Relaxed structures from a DFT study of one added water molecule (whole or as two hydroxyls) in amorphous In-Ga-Zn oxide (In:Ga:Zn = 5:1:3)

They can include metastable forms and reference structures, such as a clean host or a free molecule. Learned potentials proposed many of the starting structures, and made any amorphous part.

A periodic cell (Ga8H2In40O97Zn24), relaxed in r2SCAN:
171
Lattice="12.8931 0 0 0 12.8931 0 0 0 12.8931" pbc="T T T"
O 7.538 3.046 0.127
O 4.146 10.036 0.17
Zn 9.169 1.935 0.34
O 7.325 10.695 0.26
O 5.85 7.959 0.372
O 12.038 8.488 0.522
In 6.112 1.445 0.565
In 1.506 4.818 0.643
O 4.271 2.586 0.83
O 12.332 3.017 0.937
O 3.332 5.876 1.021
O 9.049 8.477 0.97
In 3.809 7.941 1.144
O 8.235 0.617 1.398
O 1.212 0.807 1.44
Zn 0.598 7.714 1.388
O 9.547 5.619 1.517
O 12.712 5.835 1.537
O 6.171 5.415 1.607
Zn 7.152 8.951 1.621
Zn 4.522 11.318 1.6
Zn 0.997 11.715 1.559
In 10.802 9.791 1.738
Zn 2.835 1.812 1.941
In 7.913 4.224 1.862
O 5.455 0.037 2.032
O 9.625 2.905 2.041
Ga 12.609 1.687 2.189
In 4.428 4.303 2.171
In 11.189 4.375 2.202
In 7.465 11.741 2.218
O 2.312 3.697 2.286
Ga 9.354 7.205 2.333
O 2.028 8.161 2.489
O 2.718 11.269 2.541
O 5.975 10.25 2.58
O 12.556 10.769 2.615
O 11.301 0.501 2.681
O 9.263 10.713 2.867
O 6.249 2.922 2.954
O 4.659 7.896 3.077
O 7.817 7.838 3.199
In 9.285 1.182 3.309
O 10.653 8.107 3.291
In 6.197 6.539 3.476
O 12.572 2.916 3.584
Zn 5.66 1.086 3.673
O 3.626 1.478 3.732
In 1.478 9.848 3.709
Zn 1.237 4.125 3.792
O 7.782 5.119 3.848
O 7.395 0.172 3.983
O 10.934 5.268 4.08
O 4.485 5.355 4.129
In 2.923 7.027 4.162
Zn 9.135 9.267 4.274
In 11.746 12.03 4.265
In 3.002 12.436 4.281
In 5.178 9.582 4.42
O 1.159 5.898 4.461
In 12.155 6.872 4.462
O 0.195 8.682 4.755
O 9.078 2.614 4.924
In 7.075 3.331 4.885
O 3.1 9.107 4.917
O 1.059 11.653 4.864
O 9.816 12.845 5.041
O 4.646 11.489 5.113
O 7.381 10.023 5.175
Zn 10.355 4.035 5.395
Zn 8.427 6.017 5.397
O 10.762 10.325 5.351
Zn 0.008 2.403 5.528
O 1.693 3.31 5.562
O 5.922 7.732 5.607
In 3.59 2.377 5.714
In 7.912 11.978 5.667
O 12.245 0.613 5.836
O 5.729 1.955 5.808
O 8.853 7.804 5.988
H 10.243 10.844 5.998
O 2.927 0.46 6.228
O 6.842 4.897 6.306
O 3.065 6.708 6.324
In 5.003 5.938 6.43
Zn 1.999 5.034 6.549
Ga 7.285 8.698 6.47
In 12.246 9.256 6.53
O 11.85 7.086 6.583
In 10.257 1.256 6.653
O 11.476 3.071 6.722
O 9.508 5.12 6.797
Zn 2.878 8.622 6.799
O 3.894 4.068 6.885
In 0.986 12.592 6.86
In 4.295 11.846 7.197
O 6.476 12.18 7.189
O 9.152 11.641 7.436
O 4.269 9.721 7.636
O 12.544 11.093 7.604
O 8.536 2.062 7.653
In 9.972 7.096 7.691
O 1.157 8.715 7.707
In 6.424 1.355 7.818
In 7.966 4.356 8.037
Zn 11.868 4.286 8.129
O 0.835 5.139 8.134
O 7.339 9.226 8.193
O 1.086 1.253 8.333
O 10.933 8.913 8.306
O 2.33 11.721 8.312
O 5.205 5.816 8.534
In 0.057 7.073 8.496
Ga 4.596 4.06 8.604
O 4.596 0.557 8.664
In 10.7 10.991 8.659
O 10.919 0.764 8.829
O 6.252 3.268 8.805
In 7.524 11.269 8.896
O 11.212 5.875 9.043
O 8.373 6.378 8.971
Zn 2.731 0.715 9.241
In 1.068 10.268 9.176
Ga 12.558 1.456 9.37
Ga 4.464 9.63 9.423
O 7.32 0.417 9.617
O 3.241 3.416 9.621
Zn 7.213 7.833 9.577
In 9.072 1.507 9.709
O 12.473 3.264 9.825
O 8.718 3.629 9.981
In 1.481 4.496 10.1
O 2.556 6.406 10.052
O 5.7 10.88 10.091
Zn 4.471 6.398 10.228
O 5.272 8.178 10.286
O 0.323 8.326 10.267
O 12.165 10.862 10.326
O 9.384 11.496 10.296
O 2.825 9.834 10.35
Zn 5.417 0.252 10.501
In 9.691 5.51 10.554
O 3.052 0.841 11.148
In 6.881 3.823 11.118
O 7.875 8.925 11.097
O 12.705 0.87 11.222
Ga 1.568 7.341 11.237
O 5.684 2.111 11.342
O 5.086 4.943 11.44
In 11.089 12.373 11.449
O 10.468 7.348 11.456
In 11.613 9.103 11.455
O 10.117 1.414 11.642
In 3.749 2.835 11.625
O 7.806 5.82 11.729
In 11.879 2.882 11.837
O 0.574 5.885 11.8
In 5.966 9.597 11.877
Zn 8.792 10.475 11.928
O 1.727 3.442 11.97
Zn 1.531 0.392 12.133
O 10.78 4.582 12.065
Ga 2.554 10.119 12.149
Zn 8.649 7.525 12.252
O 5.683 12.568 12.328
H 6.426 11.959 12.524
O 1.328 11.375 12.576
Zn 6.05 6.125 12.683
Zn 11.659 6.25 12.669
O 2.092 8.344 12.667
O 10.619 10.742 12.667

A periodic cell (Ga8H2In40O97Zn24), relaxed in HSE06:
171
Lattice="12.8931 0 0 0 12.8931 0 0 0 12.8931" pbc="T T T"
O 7.526 3.035 0.147
O 4.156 10.051 0.167
O 7.314 10.694 0.271
Zn 9.158 1.916 0.36
O 5.844 7.969 0.382
In 6.102 1.452 0.569
In 1.552 4.843 0.631
O 12.078 8.574 0.56
O 4.274 2.586 0.827
O 12.257 2.973 0.913
O 3.349 5.895 1.029
O 9.066 8.479 0.978
In 3.809 7.956 1.146
O 8.252 0.607 1.438
O 1.201 0.813 1.442
Zn 0.598 7.692 1.389
O 9.545 5.608 1.538
O 12.715 5.81 1.467
O 6.18 5.4 1.601
Zn 7.161 8.963 1.626
Zn 4.52 11.305 1.634
Zn 1.002 11.715 1.576
In 10.806 9.814 1.755
In 7.917 4.217 1.879
O 5.466 0.038 2.024
Zn 2.83 1.823 1.954
O 9.614 2.906 2.055
Ga 12.591 1.679 2.18
In 4.436 4.307 2.157
In 11.189 4.367 2.191
In 7.461 11.746 2.231
O 2.331 3.715 2.275
Ga 9.36 7.205 2.331
O 2.032 8.189 2.476
O 5.979 10.258 2.606
O 12.548 10.798 2.646
O 2.713 11.272 2.572
O 11.293 0.512 2.73
O 9.248 10.7 2.861
O 6.237 2.927 2.966
O 4.659 7.904 3.074
O 7.811 7.824 3.187
In 9.279 1.184 3.33
O 10.648 8.101 3.297
In 6.187 6.54 3.443
O 12.601 2.917 3.557
Zn 5.665 1.083 3.67
O 3.611 1.452 3.744
In 1.471 9.844 3.721
Zn 1.249 4.141 3.785
O 7.756 5.123 3.85
O 7.401 0.155 3.998
O 10.977 5.251 4.062
O 4.487 5.373 4.107
In 2.921 7.03 4.145
Zn 9.127 9.262 4.27
In 11.752 12.045 4.294
In 2.992 12.425 4.31
O 1.149 5.941 4.352
In 5.169 9.572 4.426
In 12.152 6.875 4.462
O 0.176 8.691 4.75
O 9.055 2.629 4.911
In 7.062 3.334 4.883
O 3.092 9.087 4.915
O 1.063 11.643 4.889
O 4.615 11.458 5.135
O 9.816 12.871 5.084
O 7.384 10.028 5.182
Zn 10.33 4.056 5.384
Zn 8.36 6.03 5.412
O 10.769 10.347 5.359
Zn 0.002 2.42 5.501
O 1.698 3.331 5.558
O 5.914 7.739 5.614
In 3.58 2.363 5.712
In 7.931 11.97 5.676
O 12.262 0.624 5.844
O 5.717 1.961 5.8
O 8.834 7.805 5.998
H 10.248 10.849 6.013
O 2.922 0.459 6.244
O 6.814 4.887 6.302
O 3.056 6.685 6.302
In 4.992 5.936 6.411
Ga 7.276 8.71 6.472
In 12.244 9.252 6.52
Zn 2.031 5.004 6.612
O 11.847 7.077 6.57
In 10.273 1.293 6.66
O 11.477 3.096 6.703
O 9.464 5.12 6.783
Zn 2.871 8.604 6.801
O 3.893 4.049 6.881
In 0.977 12.58 6.873
In 4.294 11.836 7.202
O 6.483 12.187 7.177
O 9.149 11.571 7.443
O 8.534 2.067 7.64
O 12.528 11.078 7.615
In 9.967 7.07 7.66
O 1.139 8.704 7.708
O 4.247 9.725 7.657
In 6.422 1.35 7.795
In 7.938 4.362 8.034
Zn 11.901 4.272 8.146
O 0.839 5.167 8.17
O 7.319 9.236 8.191
O 1.079 1.221 8.349
O 10.944 8.869 8.283
O 2.315 11.702 8.306
O 5.205 5.806 8.504
In 0.014 7.087 8.5
Ga 4.604 4.053 8.595
O 4.607 0.53 8.663
In 10.685 10.918 8.662
O 10.902 0.823 8.818
O 6.247 3.25 8.771
In 7.522 11.271 8.882
O 11.192 5.866 9.023
O 8.373 6.383 8.962
Zn 2.734 0.667 9.246
In 1.06 10.254 9.169
Ga 12.556 1.454 9.376
Ga 4.465 9.638 9.438
O 7.341 0.418 9.585
O 3.254 3.446 9.633
Zn 7.227 7.856 9.579
In 9.06 1.537 9.688
O 12.502 3.257 9.843
O 8.684 3.642 9.974
In 1.504 4.517 10.124
O 2.588 6.414 10.052
O 5.719 10.871 10.101
Zn 4.499 6.398 10.207
O 5.277 8.19 10.294
O 0.325 8.326 10.267
O 12.153 10.84 10.324
O 9.382 11.466 10.282
O 2.819 9.85 10.352
Zn 5.475 0.263 10.489
In 9.677 5.527 10.533
In 6.889 3.831 11.149
O 7.881 8.914 11.118
O 3.011 0.847 11.151
O 12.664 0.852 11.218
Ga 1.599 7.36 11.213
O 5.681 2.131 11.336
O 5.133 4.971 11.431
In 11.053 12.361 11.416
O 10.516 7.349 11.466
In 11.651 9.112 11.503
O 10.081 1.402 11.629
In 3.743 2.804 11.615
O 7.841 5.824 11.738
In 11.825 2.854 11.819
O 0.617 5.893 11.771
In 5.975 9.59 11.883
Zn 8.791 10.467 11.945
O 1.768 3.471 11.983
O 10.77 4.569 12.005
Zn 1.496 0.384 12.141
Ga 2.564 10.124 12.153
Zn 8.695 7.527 12.258
O 5.748 12.603 12.315
H 6.448 11.962 12.542
Zn 11.697 6.192 12.605
O 1.34 11.37 12.595
Zn 6.081 6.142 12.687
O 2.117 8.345 12.652
O 10.614 10.758 12.667

A periodic cell (Ga8H2In40O97Zn24), relaxed in r2SCAN:
171
Lattice="12.8931 0 0 0 12.8931 0 0 0 12.8931" pbc="T T T"
O 7.611 3.035 0.151
O 4.193 10.087 0.179
O 7.34 10.69 0.301
Zn 9.231 1.884 0.421
O 5.829 7.917 0.444
O 12.044 8.399 0.544
In 6.19 1.54 0.699
In 1.496 4.753 0.722
O 4.27 2.559 0.892
O 12.369 2.976 1.022
O 9.029 8.464 1.036
O 3.339 5.803 1.063
In 3.804 7.863 1.218
O 8.313 0.602 1.537
O 1.234 0.765 1.5
Zn 0.59 7.675 1.473
O 9.596 5.627 1.58
O 12.735 5.79 1.64
Zn 1.002 11.682 1.611
O 6.18 5.358 1.659
Zn 7.142 8.877 1.734
Zn 4.522 11.209 1.744
In 10.849 9.746 1.786
In 7.973 4.234 1.89
O 5.509 12.85 1.881
Zn 2.849 1.756 2.007
O 9.66 2.897 2.094
In 4.428 4.264 2.238
Ga 12.621 1.625 2.272
In 11.22 4.342 2.295
In 7.534 11.69 2.302
O 2.322 3.637 2.361
Ga 9.368 7.204 2.423
O 2.045 8.099 2.545
O 12.608 10.684 2.648
O 2.731 11.221 2.602
O 6.01 10.214 2.66
O 11.333 0.433 2.776
O 6.258 2.819 2.942
O 9.323 10.675 2.917
O 4.67 7.855 3.147
O 7.813 7.769 3.269
O 10.716 8.061 3.335
In 9.31 1.171 3.389
In 6.199 6.485 3.539
Zn 5.662 0.955 3.657
O 12.573 2.866 3.662
O 3.689 1.385 3.771
In 1.475 9.803 3.765
Zn 1.254 4.044 3.873
O 7.775 5.056 3.891
O 7.35 0.079 4.055
O 10.931 5.215 4.176
O 4.495 5.306 4.19
In 2.914 7.011 4.255
In 11.67 11.913 4.375
In 2.987 12.374 4.36
In 12.185 6.799 4.537
Zn 9.367 9.337 4.463
In 5.22 9.543 4.513
O 1.197 5.802 4.58
In 7.046 3.279 4.907
O 0.35 8.526 4.851
O 1.072 11.592 4.936
O 9.039 2.596 4.964
O 3.138 9.098 4.974
O 9.792 12.858 5.087
O 7.436 9.998 5.242
O 4.678 11.472 5.154
Zn 8.449 5.973 5.429
O 10.835 10.277 5.391
Zn 10.344 3.954 5.481
Zn 12.888 2.336 5.61
O 1.704 3.219 5.634
O 5.942 7.723 5.7
In 3.618 2.333 5.771
In 7.988 11.926 5.76
O 12.234 0.547 5.921
O 5.736 1.942 5.901
O 8.873 7.756 6.052
O 2.933 0.423 6.285
O 6.841 4.862 6.346
O 3.088 6.695 6.4
In 5.017 5.915 6.5
Ga 7.332 8.683 6.534
In 12.231 9.249 6.518
Zn 1.996 5 6.582
O 11.85 7.058 6.638
In 10.265 1.13 6.78
O 11.465 3 6.813
O 3.891 4.042 6.945
O 9.512 5.088 6.855
Zn 2.885 8.621 6.857
In 0.988 12.548 6.919
In 4.321 11.839 7.237
O 6.495 12.169 7.278
O 9.154 11.911 7.604
O 8.546 2.069 7.721
In 9.985 7.057 7.746
O 4.293 9.725 7.701
O 12.566 11.059 7.681
O 1.16 8.703 7.75
In 6.457 1.344 7.896
In 7.962 4.341 8.081
Zn 11.88 4.256 8.18
O 0.847 5.121 8.186
O 7.408 9.271 8.257
O 1.098 1.25 8.374
O 10.947 8.861 8.384
O 2.349 11.711 8.384
In 0.06 7.064 8.526
O 5.212 5.779 8.602
In 10.671 10.929 8.622
O 4.6 0.575 8.693
Ga 4.585 4.028 8.664
O 6.253 3.253 8.904
O 10.96 0.751 8.951
O 8.374 6.36 9.031
In 7.533 11.312 9.003
O 11.225 5.84 9.1
In 1.06 10.245 9.219
Zn 2.73 0.72 9.255
Ga 12.598 1.448 9.446
Ga 4.455 9.665 9.494
Zn 7.25 7.843 9.614
O 3.234 3.364 9.686
O 7.366 0.452 9.763
In 9.132 1.543 9.754
O 12.495 3.252 9.902
O 8.729 3.628 10.037
In 1.482 4.476 10.157
O 2.583 6.358 10.151
O 5.643 10.96 10.228
Zn 4.498 6.402 10.28
O 5.29 8.198 10.313
O 0.344 8.275 10.327
O 2.815 9.813 10.401
O 12.151 10.814 10.353
O 9.373 11.381 10.353
Zn 5.173 0.242 10.596
In 9.711 5.481 10.612
In 6.879 3.779 11.148
O 3.172 0.743 11.197
O 7.862 8.859 11.19
O 12.756 0.835 11.284
Ga 1.577 7.301 11.317
H 7.207 0.108 11.372
O 5.651 2.059 11.448
In 11.1 12.325 11.445
O 5.088 4.901 11.488
O 10.45 7.314 11.514
In 11.615 9.055 11.471
O 10.151 1.369 11.706
In 3.755 2.856 11.703
O 7.807 5.766 11.806
In 11.919 2.85 11.919
O 0.587 5.846 11.893
In 5.975 9.542 11.946
O 1.722 3.38 12.028
Zn 8.857 10.339 12.007
O 10.805 4.549 12.128
Zn 1.581 0.346 12.161
Ga 2.577 10.091 12.202
O 6.645 12.773 12.163
Zn 8.649 7.447 12.351
O 1.356 11.35 12.626
H 6.964 11.871 12.614
Zn 6.051 6.077 12.743
O 2.146 8.318 12.727
O 10.659 10.7 12.716
Zn 11.655 6.229 12.756

A periodic cell (Ga8H2In40O97Zn24), relaxed in HSE06:
171
Lattice="12.8931 0 0 0 12.8931 0 0 0 12.8931" pbc="T T T"
O 7.598 3.028 0.173
O 4.202 10.095 0.174
O 7.328 10.694 0.306
Zn 9.217 1.87 0.438
O 5.821 7.922 0.447
O 12.069 8.447 0.569
In 6.175 1.544 0.695
In 1.535 4.768 0.706
O 4.271 2.561 0.888
O 12.304 2.934 0.996
O 9.043 8.463 1.038
O 3.353 5.814 1.065
In 3.801 7.867 1.218
O 1.23 0.772 1.502
Zn 0.585 7.645 1.478
O 8.323 0.595 1.57
O 9.592 5.615 1.607
O 12.74 5.757 1.587
Zn 1.022 11.683 1.624
O 6.187 5.34 1.651
Zn 7.15 8.892 1.732
Zn 4.529 11.21 1.749
In 10.859 9.759 1.797
In 7.977 4.227 1.911
O 5.517 12.861 1.876
Zn 2.848 1.767 2.024
O 9.65 2.898 2.106
In 4.433 4.266 2.226
Ga 12.609 1.616 2.261
In 11.221 4.331 2.287
In 7.535 11.696 2.313
O 2.336 3.654 2.35
Ga 9.368 7.206 2.421
O 2.042 8.106 2.541
O 2.738 11.218 2.627
O 6.015 10.225 2.679
O 12.61 10.703 2.665
O 11.327 0.441 2.816
O 9.316 10.668 2.899
O 6.235 2.828 2.961
O 4.668 7.865 3.139
O 7.798 7.753 3.248
O 10.709 8.056 3.341
In 9.304 1.176 3.409
In 6.186 6.485 3.498
O 12.599 2.862 3.636
Zn 5.668 0.962 3.652
O 3.677 1.36 3.787
In 1.467 9.798 3.771
Zn 1.264 4.053 3.868
O 7.745 5.062 3.897
O 7.353 0.067 4.067
O 10.981 5.192 4.166
O 4.493 5.328 4.164
In 2.916 7.013 4.244
In 11.678 11.93 4.395
In 2.989 12.357 4.384
O 1.198 5.823 4.543
In 12.184 6.796 4.548
Zn 9.376 9.357 4.459
In 5.211 9.532 4.511
O 0.323 8.536 4.844
O 9.005 2.617 4.943
In 7.024 3.288 4.911
O 3.127 9.081 4.967
O 1.083 11.585 4.951
O 9.791 12.887 5.123
O 7.462 10.013 5.25
O 4.659 11.439 5.177
Zn 8.382 5.986 5.449
O 10.85 10.294 5.383
Zn 10.315 3.966 5.474
Zn 12.879 2.345 5.585
O 1.708 3.224 5.629
O 5.935 7.747 5.709
In 3.608 2.317 5.779
In 8 11.935 5.774
O 12.249 0.548 5.931
O 5.726 1.953 5.908
O 8.853 7.754 6.067
O 2.934 0.414 6.299
O 6.816 4.859 6.351
O 3.092 6.687 6.383
In 5.012 5.925 6.489
Ga 7.33 8.704 6.535
In 12.222 9.249 6.512
Zn 2.01 4.992 6.598
O 11.845 7.053 6.633
In 10.286 1.144 6.801
O 11.459 3.013 6.797
O 9.472 5.085 6.845
O 3.892 4.034 6.933
Zn 2.877 8.614 6.855
In 0.983 12.534 6.927
In 4.325 11.829 7.243
O 6.501 12.181 7.276
O 9.154 11.873 7.619
O 8.545 2.058 7.72
In 9.979 7.036 7.725
O 4.272 9.732 7.722
O 12.552 11.049 7.689
O 1.143 8.693 7.75
In 6.454 1.343 7.889
In 7.943 4.342 8.082
Zn 11.909 4.243 8.19
O 0.852 5.142 8.207
O 7.395 9.289 8.257
O 1.091 1.22 8.386
O 10.941 8.84 8.351
O 2.333 11.693 8.379
In 0.029 7.071 8.525
Ga 4.592 4.028 8.647
O 5.21 5.775 8.579
In 10.66 10.884 8.626
O 4.604 0.554 8.69
O 10.946 0.798 8.947
O 6.25 3.243 8.885
O 8.376 6.363 9.027
In 7.532 11.32 8.997
O 11.209 5.833 9.081
In 1.051 10.231 9.21
Zn 2.729 0.678 9.253
Ga 12.599 1.445 9.453
Ga 4.453 9.669 9.508
Zn 7.265 7.867 9.613
In 9.116 1.553 9.748
O 3.249 3.392 9.691
O 7.37 0.448 9.763
O 12.524 3.245 9.917
O 8.705 3.63 10.033
In 1.503 4.49 10.168
O 2.604 6.361 10.155
O 5.65 10.955 10.237
Zn 4.517 6.399 10.263
O 5.293 8.207 10.32
O 0.342 8.269 10.325
O 9.38 11.37 10.35
O 2.806 9.822 10.401
O 12.145 10.793 10.354
Zn 5.181 0.244 10.591
In 9.699 5.493 10.594
O 3.161 0.748 11.194
In 6.888 3.781 11.169
O 7.866 8.856 11.206
O 12.73 0.819 11.28
Ga 1.597 7.314 11.299
H 7.213 0.114 11.366
O 5.655 2.063 11.45
In 11.082 12.312 11.427
O 5.124 4.911 11.48
O 10.487 7.314 11.515
In 11.645 9.058 11.509
O 10.129 1.357 11.701
In 3.762 2.844 11.691
O 7.834 5.768 11.807
In 11.87 2.829 11.903
O 0.62 5.852 11.876
O 1.763 3.406 12.032
In 5.981 9.538 11.952
Zn 8.854 10.344 12.022
O 10.798 4.542 12.077
Zn 1.568 0.343 12.163
Ga 2.588 10.092 12.202
O 6.668 12.787 12.165
Zn 8.684 7.452 12.348
O 1.378 11.351 12.64
H 6.966 11.89 12.611
Zn 6.078 6.085 12.745
Zn 11.685 6.188 12.706
O 2.168 8.318 12.714
O 10.662 10.706 12.715
